Relaxed structures: Fm-3m Pt(111) on Pm-3m TiRe(111)

7 cells of Pt(111) on 3 of TiRe(111), with [2-31] along [1-21]; the film is strained by +3.0% and +3.0% in the plane and −3.6% along its normal. The learned potential PET-MAD placed the film on the substrate, for up to three pairs of terminations. DFT then relaxed up to 6 Å on each side of the interface, with the rest of the substrate held and the rest of the film rigid, and the same atoms of each slab alone.

The interface (Pt42Re21Ti21), relaxed in r2SCAN+rVV10:
84
Lattice="0 7.5858 0 -6.5695 -3.7929 0 0 0 38.4" pbc="T T F"
Re -6.566 1.264 7.177
Re -2.186 1.264 7.177
Re -4.376 5.057 7.177
Ti -4.377 -0.001 7.824
Ti -6.567 3.792 7.824
Ti -2.188 3.792 7.824
Re -2.192 -1.265 8.487
Re -4.381 2.528 8.487
Re -0.002 2.528 8.487
Ti -4.378 -2.528 9.593
Ti -6.567 1.265 9.593
Ti -2.188 1.265 9.593
Re -6.568 -3.792 10.436
Re -4.378 0.001 10.436
Re -2.188 3.794 10.436
Ti -6.569 -1.264 11.342
Ti -2.189 -1.264 11.342
Ti -4.379 2.529 11.342
Re -4.38 -2.529 12.234
Re -2.19 1.264 12.234
Re 0 5.057 12.234
Ti -4.38 0 13.128
Ti 0 0 13.128
Ti -2.19 3.793 13.128
Re -4.382 2.523 14.005
Re -0.002 2.53 14.005
Re -2.183 6.321 14.04
Ti -6.565 1.269 14.926
Ti -2.179 1.255 14.916
Ti -4.381 5.052 14.9
Re -4.363 -0.015 15.815
Re -2.184 3.806 15.813
Re -0.012 7.569 15.869
Ti -4.382 2.513 16.647
Ti -0.003 2.526 16.649
Ti -2.165 6.329 16.776
Re -2.174 1.289 17.611
Re -4.434 5.015 17.561
Re -6.517 1.252 17.675
Ti -2.195 3.87 18.428
Ti -4.33 -0.085 18.452
Ti -0.095 7.513 18.686
Pt -6.567 -1.389 19.202
Pt -4.395 2.617 19.195
Pt -3.925 -2.192 20.108
Pt -2.423 0.351 20.085
Pt -1.201 5.617 20.078
Pt -5.506 0.64 20.567
Pt -2.195 2.92 20.722
Pt -6.037 2.896 22.184
Pt -5.179 -1.348 22.426
Pt -2.355 -1.105 22.434
Pt -3.809 1.262 22.445
Pt -0.99 1.324 22.401
Pt -3.643 4.015 22.528
Pt -0.729 4.216 22.547
Pt -5.789 1.628 24.603
Pt -3.928 -0.433 24.659
Pt -1.091 -0.038 24.654
Pt -2.971 2.274 24.702
Pt -0.225 2.74 24.695
Pt -5.012 4.413 24.685
Pt -2.145 4.927 24.704
Pt -6.489 -2.644 26.844
Pt -3.674 -2.103 26.844
Pt -5.551 0.065 26.844
Pt -2.735 0.607 26.844
Pt -4.612 2.774 26.844
Pt -1.797 3.316 26.844
Pt -0.858 6.025 26.844
Pt -5.241 -1.562 29.01
Pt -2.426 -1.02 29.01
Pt -4.303 1.148 29.01
Pt -1.487 1.689 29.01
Pt -6.18 3.315 29.01
Pt -3.364 3.857 29.01
Pt -0.549 4.399 29.01
Pt -3.995 -0.479 31.212
Pt -1.18 0.062 31.212
Pt -5.872 1.688 31.212
Pt -3.057 2.23 31.212
Pt -0.241 2.772 31.212
Pt -4.934 4.397 31.212
Pt -2.118 4.939 31.212

The strained slab of Fm-3m Pt(111) alone (Pt42), relaxed in r2SCAN+rVV10:
42
Lattice="0 7.5858 0 -6.5695 -3.7929 0 0 0 24" pbc="T T F"
Pt -6.477 -2.693 6.571
Pt -5.539 0.017 6.571
Pt -2.723 0.558 6.571
Pt -4.6 2.726 6.571
Pt -1.785 3.268 6.571
Pt -3.662 5.435 6.571
Pt -0.846 5.977 6.571
Pt -5.227 -1.608 8.778
Pt -2.411 -1.066 8.778
Pt -4.288 1.101 8.778
Pt -1.473 1.643 8.778
Pt -6.165 3.268 8.778
Pt -3.35 3.81 8.778
Pt -0.534 4.352 8.778
Pt -3.973 -0.523 10.931
Pt -1.157 0.019 10.931
Pt -5.849 1.645 10.931
Pt -3.034 2.186 10.931
Pt -0.218 2.728 10.931
Pt -4.911 4.354 10.931
Pt -2.095 4.896 10.931
Pt -6.473 -2.692 13.085
Pt -5.535 0.017 13.085
Pt -2.72 0.559 13.085
Pt -4.596 2.727 13.085
Pt -1.781 3.269 13.085
Pt -3.658 5.436 13.085
Pt -0.843 5.978 13.085
Pt -5.226 -1.609 15.25
Pt -2.41 -1.067 15.25
Pt -4.287 1.1 15.25
Pt -1.472 1.642 15.25
Pt -6.164 3.268 15.25
Pt -3.349 3.81 15.25
Pt -0.533 4.351 15.25
Pt -3.98 -0.527 17.453
Pt -1.164 0.015 17.453
Pt -5.857 1.641 17.453
Pt -3.041 2.182 17.453
Pt -0.226 2.724 17.453
Pt -4.918 4.35 17.453
Pt -2.103 4.892 17.453

The interface (Pt42Re21Ti21), relaxed in r2SCAN+rVV10:
84
Lattice="0 7.5858 0 -6.5695 -3.7929 0 0 0 38.4" pbc="T T F"
Ti -6.567 -1.27 7.097
Ti -4.377 2.523 7.097
Ti -2.187 6.316 7.097
Re -2.189 1.26 7.98
Re -4.379 5.053 7.98
Re 0.001 5.053 7.98
Ti -6.567 -3.792 8.781
Ti -4.377 0.001 8.781
Ti -2.187 3.794 8.781
Re -2.19 -1.263 9.638
Re -4.38 2.53 9.638
Re 0 2.53 9.638
Ti -4.379 -2.528 10.575
Ti -2.189 1.265 10.575
Ti 0.001 5.058 10.575
Re -4.38 0 11.461
Re 0 0 11.461
Re -2.19 3.793 11.461
Ti -2.19 -1.264 12.338
Ti -4.38 2.529 12.338
Ti 0 2.529 12.338
Re -4.38 -2.529 13.232
Re -2.19 1.264 13.232
Re 0 5.057 13.232
Ti -6.568 3.793 14.028
Ti -4.378 0 14.161
Ti -2.189 3.792 14.167
Re -2.239 -1.288 15.109
Re -6.564 -1.211 15.11
Re -4.333 2.496 15.113
Ti -4.422 -2.547 15.798
Ti -2.153 1.237 15.796
Ti -6.564 1.31 15.796
Re 0 7.583 16.562
Re -2.19 3.793 17.104
Re -4.38 -0.002 17.152
Re -2.686 1.569 18.25
Ti -0.02 1.895 18.172
Ti -4.915 2.86 18.171
Ti -1.635 6.621 18.173
Re -0.019 4.472 18.25
Re -3.864 5.331 18.252
Pt -4.378 0.002 20.028
Pt -5.322 -2.75 20.36
Pt -1.528 0.556 20.36
Pt -6.288 2.19 20.359
Pt -3.463 2.749 20.421
Pt -0.647 3.211 20.422
Pt -2.456 5.414 20.423
Pt -4.067 -1.592 22.581
Pt -5.91 0.525 22.582
Pt -3.158 1.061 22.581
Pt -0.303 1.609 22.646
Pt -5.02 3.25 22.646
Pt -2.187 3.79 22.64
Pt -1.24 6.516 22.645
Pt -5.622 -1.085 24.806
Pt -2.819 -0.541 24.806
Pt -4.693 1.615 24.807
Pt -1.893 2.155 24.813
Pt -6.567 3.79 24.833
Pt -3.748 4.35 24.813
Pt -0.922 4.862 24.813
Pt -5.317 -2.714 26.971
Pt -4.379 -0.004 26.971
Pt -1.563 0.537 26.971
Pt -6.256 2.163 26.971
Pt -3.44 2.705 26.971
Pt -0.625 3.247 26.971
Pt -2.502 5.414 26.971
Pt -4.069 -1.631 29.136
Pt -5.946 0.536 29.136
Pt -3.131 1.078 29.136
Pt -0.315 1.62 29.136
Pt -5.008 3.246 29.136
Pt -2.192 3.788 29.136
Pt -1.254 6.497 29.136
Pt -5.639 -1.091 31.338
Pt -2.823 -0.549 31.338
Pt -4.7 1.619 31.338
Pt -1.885 2.16 31.338
Pt -3.762 4.328 31.338
Pt -0.946 4.87 31.338
Pt -0.008 7.579 31.338
